Relaxed structures from a DFT study of Ta(NH3)I4 adsorbed on N-terminated ε-TaN(10-11)

They can include metastable forms and reference structures, such as a clean host or a free molecule. Learned potentials proposed many of the starting structures, and made any amorphous part.

A slab (H3I4N49Ta49), relaxed in rev-vdW-DF2 with the first 56 atoms held:
105
Lattice="10.7408 0 0 0 10.4199 0 0 0 27.5" pbc="T T F"
N 3.712 1.023 6
N 9.083 3.628 6
N 3.712 6.233 6
N 9.083 8.838 6
Ta 5.541 0 6.553
Ta 0.17 2.605 6.553
Ta 5.541 5.21 6.553
Ta 0.17 7.815 6.553
Ta 2.224 0 6.961
N 7.594 0.559 6.961
Ta 7.594 2.605 6.961
N 2.224 3.164 6.961
Ta 2.224 5.21 6.961
N 7.594 5.769 6.961
Ta 7.594 7.815 6.961
N 2.224 8.374 6.961
Ta 9.648 0 7.369
Ta 4.277 2.605 7.369
Ta 9.648 5.21 7.369
Ta 4.277 7.815 7.369
N 0.735 1.023 7.922
N 6.106 3.628 7.922
N 0.735 6.233 7.922
N 6.106 8.838 7.922
N 5.292 1.023 8.447
N 10.662 3.628 8.447
N 5.292 6.233 8.447
N 10.662 8.838 8.447
Ta 7.12 0 9
Ta 1.75 2.605 9
Ta 7.12 5.21 9
Ta 1.75 7.815 9
Ta 3.803 0 9.408
N 9.174 0.559 9.408
Ta 9.174 2.605 9.408
N 3.803 3.164 9.408
Ta 3.803 5.21 9.408
N 9.174 5.769 9.408
Ta 9.174 7.815 9.408
N 3.803 8.374 9.408
Ta 0.486 0 9.816
Ta 5.857 2.605 9.816
Ta 0.486 5.21 9.816
Ta 5.857 7.815 9.816
N 2.315 1.023 10.369
N 7.685 3.628 10.369
N 2.315 6.233 10.369
N 7.685 8.838 10.369
N 6.872 1.023 10.894
N 1.501 3.628 10.894
N 6.872 6.233 10.894
N 1.501 8.838 10.894
Ta 8.7 0 11.447
Ta 3.33 2.605 11.447
Ta 8.7 5.21 11.447
Ta 3.33 7.815 11.447
N 0.026 5.789 11.816
Ta 5.392 10.398 11.843
N 0.01 0.559 11.863
Ta 0.016 2.606 11.878
N 5.381 3.16 11.856
Ta 5.387 5.204 11.854
Ta 0.014 7.823 11.854
N 5.385 8.358 11.859
Ta 2.082 5.197 12.241
Ta 2.063 0 12.269
Ta 7.439 2.605 12.269
Ta 7.446 7.817 12.27
N 3.908 1.007 12.785
N 9.258 3.647 12.806
N 3.906 6.23 12.794
N 9.262 8.838 12.817
N 8.41 6.214 13.324
N 3.028 8.807 13.328
N 8.421 0.995 13.369
N 3.048 3.575 13.396
Ta 10.34 5.25 13.843
Ta 4.969 2.571 13.9
Ta 4.967 7.791 13.94
Ta 10.357 10.418 13.937
N 1.604 5.78 14.181
Ta 6.878 10.382 14.25
N 1.645 0.6 14.325
Ta 1.457 2.608 14.326
N 6.95 3.193 14.268
Ta 6.911 5.191 14.332
Ta 1.518 7.801 14.329
N 6.986 8.381 14.283
Ta 3.729 10.406 14.585
Ta 9.05 2.663 14.655
Ta 3.642 5.27 14.662
Ta 9.065 7.775 14.685
N 5.393 0.925 15.126
N 10.727 8.801 15.137
N 5.365 6.143 15.165
N 0.003 3.72 15.379
Ta 9.676 4.909 16.582
I 3.419 3.145 16.65
I 1.481 6.461 17.168
I 8.148 2.663 17.388
I 8.322 7.404 17.425
N 9.964 4.919 18.913
H 10.588 4.149 19.178
H 10.398 5.79 19.24
H 9.084 4.783 19.42

A slab (H3I4N49Ta49), relaxed in rev-vdW-DF2 with the first 56 atoms held:
105
Lattice="10.7408 0 0 0 10.4199 0 0 0 27.5" pbc="T T F"
N 3.712 1.023 6
N 9.083 3.628 6
N 3.712 6.233 6
N 9.083 8.838 6
Ta 5.541 0 6.553
Ta 0.17 2.605 6.553
Ta 5.541 5.21 6.553
Ta 0.17 7.815 6.553
Ta 2.224 0 6.961
N 7.594 0.559 6.961
Ta 7.594 2.605 6.961
N 2.224 3.164 6.961
Ta 2.224 5.21 6.961
N 7.594 5.769 6.961
Ta 7.594 7.815 6.961
N 2.224 8.374 6.961
Ta 9.648 0 7.369
Ta 4.277 2.605 7.369
Ta 9.648 5.21 7.369
Ta 4.277 7.815 7.369
N 0.735 1.023 7.922
N 6.106 3.628 7.922
N 0.735 6.233 7.922
N 6.106 8.838 7.922
N 5.292 1.023 8.447
N 10.662 3.628 8.447
N 5.292 6.233 8.447
N 10.662 8.838 8.447
Ta 7.12 0 9
Ta 1.75 2.605 9
Ta 7.12 5.21 9
Ta 1.75 7.815 9
Ta 3.803 0 9.408
N 9.174 0.559 9.408
Ta 9.174 2.605 9.408
N 3.803 3.164 9.408
Ta 3.803 5.21 9.408
N 9.174 5.769 9.408
Ta 9.174 7.815 9.408
N 3.803 8.374 9.408
Ta 0.486 0 9.816
Ta 5.857 2.605 9.816
Ta 0.486 5.21 9.816
Ta 5.857 7.815 9.816
N 2.315 1.023 10.369
N 7.685 3.628 10.369
N 2.315 6.233 10.369
N 7.685 8.838 10.369
N 6.872 1.023 10.894
N 1.501 3.628 10.894
N 6.872 6.233 10.894
N 1.501 8.838 10.894
Ta 8.7 0 11.447
Ta 3.33 2.605 11.447
Ta 8.7 5.21 11.447
Ta 3.33 7.815 11.447
N 0.016 0.57 11.833
Ta 5.389 5.2 11.846
Ta 5.384 0 11.854
Ta 0.008 2.604 11.854
N 5.391 3.157 11.858
N 0.01 5.757 11.858
Ta 0.021 7.801 11.865
N 5.38 8.378 11.856
Ta 2.077 10.417 12.243
Ta 7.442 2.603 12.282
Ta 2.067 5.198 12.255
Ta 7.441 7.816 12.27
N 3.9 1.027 12.795
N 9.255 3.63 12.816
N 3.9 6.23 12.786
N 9.278 8.843 12.812
N 3.046 3.608 13.322
N 8.417 0.978 13.374
N 8.409 6.207 13.365
N 3.054 8.815 13.358
Ta 10.355 0.004 13.894
Ta 4.979 2.613 13.936
Ta 10.347 5.197 13.93
Ta 4.957 7.833 13.929
N 1.603 0.612 14.178
Ta 1.534 7.754 14.239
Ta 1.503 2.61 14.256
N 6.972 3.217 14.284
Ta 6.85 5.214 14.265
N 1.631 5.75 14.313
N 6.961 8.423 14.262
Ta 6.846 10.409 14.328
Ta 3.72 5.249 14.589
Ta 3.656 0.053 14.684
Ta 9.103 2.565 14.664
Ta 9.05 7.836 14.654
N 5.3 0.998 15.162
N 0.008 3.565 15.159
N 5.361 6.202 15.158
N 0.112 8.801 15.228
Ta 10.098 9.731 16.857
I 8.021 1.323 16.952
I 2.275 0.26 17.216
H 0.322 7.064 17.262
I 8.1 7.794 17.345
N 0.494 7.931 17.79
H 1.507 8.103 17.81
H 0.188 7.788 18.758
I 10.158 0.053 19.613

A slab (H3I4N49Ta49), relaxed in rev-vdW-DF2 with the first 56 atoms held:
105
Lattice="10.7408 0 0 0 10.4199 0 0 0 27.5" pbc="T T F"
N 3.712 1.023 6
N 9.083 3.628 6
N 3.712 6.233 6
N 9.083 8.838 6
Ta 5.541 0 6.553
Ta 0.17 2.605 6.553
Ta 5.541 5.21 6.553
Ta 0.17 7.815 6.553
Ta 2.224 0 6.961
N 7.594 0.559 6.961
Ta 7.594 2.605 6.961
N 2.224 3.164 6.961
Ta 2.224 5.21 6.961
N 7.594 5.769 6.961
Ta 7.594 7.815 6.961
N 2.224 8.374 6.961
Ta 9.648 0 7.369
Ta 4.277 2.605 7.369
Ta 9.648 5.21 7.369
Ta 4.277 7.815 7.369
N 0.735 1.023 7.922
N 6.106 3.628 7.922
N 0.735 6.233 7.922
N 6.106 8.838 7.922
N 5.292 1.023 8.447
N 10.662 3.628 8.447
N 5.292 6.233 8.447
N 10.662 8.838 8.447
Ta 7.12 0 9
Ta 1.75 2.605 9
Ta 7.12 5.21 9
Ta 1.75 7.815 9
Ta 3.803 0 9.408
N 9.174 0.559 9.408
Ta 9.174 2.605 9.408
N 3.803 3.164 9.408
Ta 3.803 5.21 9.408
N 9.174 5.769 9.408
Ta 9.174 7.815 9.408
N 3.803 8.374 9.408
Ta 0.486 0 9.816
Ta 5.857 2.605 9.816
Ta 0.486 5.21 9.816
Ta 5.857 7.815 9.816
N 2.315 1.023 10.369
N 7.685 3.628 10.369
N 2.315 6.233 10.369
N 7.685 8.838 10.369
N 6.872 1.023 10.894
N 1.501 3.628 10.894
N 6.872 6.233 10.894
N 1.501 8.838 10.894
Ta 8.7 0 11.447
Ta 3.33 2.605 11.447
Ta 8.7 5.21 11.447
Ta 3.33 7.815 11.447
Ta 0.019 2.59 11.848
N 0.015 5.766 11.84
Ta 0.007 7.811 11.848
N 0.009 0.549 11.854
N 5.38 3.166 11.858
Ta 5.386 5.208 11.865
N 5.387 8.365 11.865
Ta 5.389 10.41 11.856
Ta 7.454 2.595 12.25
Ta 2.078 5.214 12.259
Ta 7.438 7.815 12.274
Ta 2.065 10.416 12.261
N 3.904 1.028 12.803
N 9.274 3.627 12.782
N 3.893 6.241 12.812
N 9.261 8.85 12.791
N 3.044 8.814 13.329
N 8.42 0.993 13.362
N 3.051 3.608 13.38
N 8.43 6.197 13.355
Ta 4.991 2.635 13.939
Ta 10.359 5.203 13.894
Ta 10.346 10.409 13.927
Ta 4.973 7.822 13.951
N 7.005 3.169 14.216
N 1.581 5.812 14.242
Ta 1.481 7.815 14.246
Ta 6.847 0.002 14.267
N 1.623 0.565 14.323
Ta 1.476 2.579 14.258
Ta 6.864 5.168 14.291
N 6.972 8.428 14.282
Ta 3.714 0.023 14.59
Ta 9.079 7.809 14.64
Ta 9.063 2.623 14.67
Ta 3.63 5.23 14.662
N 0.012 3.584 15.128
N 5.346 0.982 15.18
N 10.732 8.773 15.156
N 5.34 6.236 15.292
Ta 5.629 4.915 16.847
H 5.142 2.1 16.931
I 8.14 6.511 16.967
I 8.025 2.773 17.293
I 2.848 5.566 17.347
H 3.757 2.88 17.4
N 4.779 2.888 17.495
H 5.006 2.727 18.485
I 5.904 5.345 19.611

A slab (H3I4N49Ta49), relaxed in rev-vdW-DF2 with the first 56 atoms held:
105
Lattice="10.7408 0 0 0 10.4199 0 0 0 27.5" pbc="T T F"
N 3.712 1.023 6
N 9.083 3.628 6
N 3.712 6.233 6
N 9.083 8.838 6
Ta 5.541 0 6.553
Ta 0.17 2.605 6.553
Ta 5.541 5.21 6.553
Ta 0.17 7.815 6.553
Ta 2.224 0 6.961
N 7.594 0.559 6.961
Ta 7.594 2.605 6.961
N 2.224 3.164 6.961
Ta 2.224 5.21 6.961
N 7.594 5.769 6.961
Ta 7.594 7.815 6.961
N 2.224 8.374 6.961
Ta 9.648 0 7.369
Ta 4.277 2.605 7.369
Ta 9.648 5.21 7.369
Ta 4.277 7.815 7.369
N 0.735 1.023 7.922
N 6.106 3.628 7.922
N 0.735 6.233 7.922
N 6.106 8.838 7.922
N 5.292 1.023 8.447
N 10.662 3.628 8.447
N 5.292 6.233 8.447
N 10.662 8.838 8.447
Ta 7.12 0 9
Ta 1.75 2.605 9
Ta 7.12 5.21 9
Ta 1.75 7.815 9
Ta 3.803 0 9.408
N 9.174 0.559 9.408
Ta 9.174 2.605 9.408
N 3.803 3.164 9.408
Ta 3.803 5.21 9.408
N 9.174 5.769 9.408
Ta 9.174 7.815 9.408
N 3.803 8.374 9.408
Ta 0.486 0 9.816
Ta 5.857 2.605 9.816
Ta 0.486 5.21 9.816
Ta 5.857 7.815 9.816
N 2.315 1.023 10.369
N 7.685 3.628 10.369
N 2.315 6.233 10.369
N 7.685 8.838 10.369
N 6.872 1.023 10.894
N 1.501 3.628 10.894
N 6.872 6.233 10.894
N 1.501 8.838 10.894
Ta 8.7 0 11.447
Ta 3.33 2.605 11.447
Ta 8.7 5.21 11.447
Ta 3.33 7.815 11.447
N 5.387 3.182 11.823
N 0.015 5.762 11.85
Ta 0.013 7.809 11.848
N 0.012 0.555 11.858
Ta 0.02 2.596 11.856
Ta 5.381 5.214 11.855
N 5.387 8.364 11.863
Ta 5.389 10.409 11.859
Ta 2.07 -0.001 12.266
Ta 7.442 2.607 12.251
Ta 2.067 5.212 12.277
Ta 7.446 7.803 12.263
N 3.904 1.031 12.811
N 9.276 3.622 12.793
N 3.885 6.233 12.815
N 9.264 8.846 12.781
N 8.419 0.995 13.349
N 3.04 3.591 13.37
N 8.438 6.195 13.376
N 3.033 8.806 13.351
Ta 10.326 -0.001 13.927
Ta 4.977 2.634 13.879
Ta 10.362 5.175 13.904
Ta 4.97 7.81 13.934
N 6.981 3.215 14.214
Ta 6.899 10.37 14.235
N 1.589 0.585 14.275
Ta 1.492 2.571 14.32
Ta 6.865 5.208 14.298
N 1.605 5.81 14.286
Ta 1.484 7.813 14.252
N 6.973 8.384 14.268
Ta 3.675 0.023 14.652
Ta 9.043 2.616 14.662
Ta 3.719 5.195 14.664
Ta 9.072 7.852 14.651
N 5.457 0.98 15.213
N 10.695 3.568 15.156
N 5.338 6.188 15.165
N 0.001 8.789 15.156
Ta 4.599 2.032 16.645
I 8.334 6.344 16.892
I 2.665 4.152 17.122
I 7.591 2.287 17.25
I 3.076 10.252 17.467
N 4.787 2.446 18.956
H 5.215 3.356 19.158
H 5.383 1.732 19.389
H 3.881 2.419 19.434

A slab (H3I4N49Ta49), relaxed in rev-vdW-DF2 with the first 56 atoms held:
105
Lattice="10.7408 0 0 0 10.4199 0 0 0 27.5" pbc="T T F"
N 3.712 1.023 6
N 9.083 3.628 6
N 3.712 6.233 6
N 9.083 8.838 6
Ta 5.541 0 6.553
Ta 0.17 2.605 6.553
Ta 5.541 5.21 6.553
Ta 0.17 7.815 6.553
Ta 2.224 0 6.961
N 7.594 0.559 6.961
Ta 7.594 2.605 6.961
N 2.224 3.164 6.961
Ta 2.224 5.21 6.961
N 7.594 5.769 6.961
Ta 7.594 7.815 6.961
N 2.224 8.374 6.961
Ta 9.648 0 7.369
Ta 4.277 2.605 7.369
Ta 9.648 5.21 7.369
Ta 4.277 7.815 7.369
N 0.735 1.023 7.922
N 6.106 3.628 7.922
N 0.735 6.233 7.922
N 6.106 8.838 7.922
N 5.292 1.023 8.447
N 10.662 3.628 8.447
N 5.292 6.233 8.447
N 10.662 8.838 8.447
Ta 7.12 0 9
Ta 1.75 2.605 9
Ta 7.12 5.21 9
Ta 1.75 7.815 9
Ta 3.803 0 9.408
N 9.174 0.559 9.408
Ta 9.174 2.605 9.408
N 3.803 3.164 9.408
Ta 3.803 5.21 9.408
N 9.174 5.769 9.408
Ta 9.174 7.815 9.408
N 3.803 8.374 9.408
Ta 0.486 0 9.816
Ta 5.857 2.605 9.816
Ta 0.486 5.21 9.816
Ta 5.857 7.815 9.816
N 2.315 1.023 10.369
N 7.685 3.628 10.369
N 2.315 6.233 10.369
N 7.685 8.838 10.369
N 6.872 1.023 10.894
N 1.501 3.628 10.894
N 6.872 6.233 10.894
N 1.501 8.838 10.894
Ta 8.7 0 11.447
Ta 3.33 2.605 11.447
Ta 8.7 5.21 11.447
Ta 3.33 7.815 11.447
N 0.017 5.762 11.848
Ta 0.009 7.809 11.842
Ta 5.384 10.414 11.847
N 0.008 0.549 11.856
Ta 0.024 2.594 11.857
N 5.384 3.162 11.855
Ta 5.383 5.21 11.862
N 5.39 8.372 11.853
Ta 2.057 0.004 12.275
Ta 7.442 2.596 12.26
Ta 2.07 5.21 12.262
Ta 7.439 7.814 12.273
N 3.9 1.023 12.798
N 9.264 3.632 12.774
N 3.882 6.257 12.785
N 9.27 8.839 12.791
N 3.04 8.818 13.323
N 8.43 0.972 13.362
N 3.064 3.578 13.367
N 8.426 6.191 13.354
Ta 5.004 2.614 13.929
Ta 10.351 5.205 13.903
Ta 4.956 7.831 13.93
Ta 10.352 10.382 13.919
Ta 1.492 7.801 14.248
N 1.629 0.579 14.343
Ta 1.491 2.598 14.308
N 7.022 3.164 14.289
Ta 6.845 5.171 14.311
N 1.584 5.803 14.283
N 6.979 8.426 14.293
Ta 6.837 10.415 14.3
Ta 3.718 0.021 14.601
Ta 9.087 2.616 14.604
Ta 3.644 5.205 14.62
Ta 9.078 7.78 14.63
N 5.317 1 15.183
N 10.698 3.593 15.167
N 5.317 6.298 15.247
N 0.009 8.743 15.151
I 8.614 0.698 16.68
Ta 5.404 4.918 16.73
I 8.176 6.225 16.92
I 2.751 3.793 16.998
H 4.524 7.487 17.265
N 4.744 6.731 17.934
H 3.91 6.567 18.509
H 5.486 7.075 18.554
I 6.346 3.266 18.715
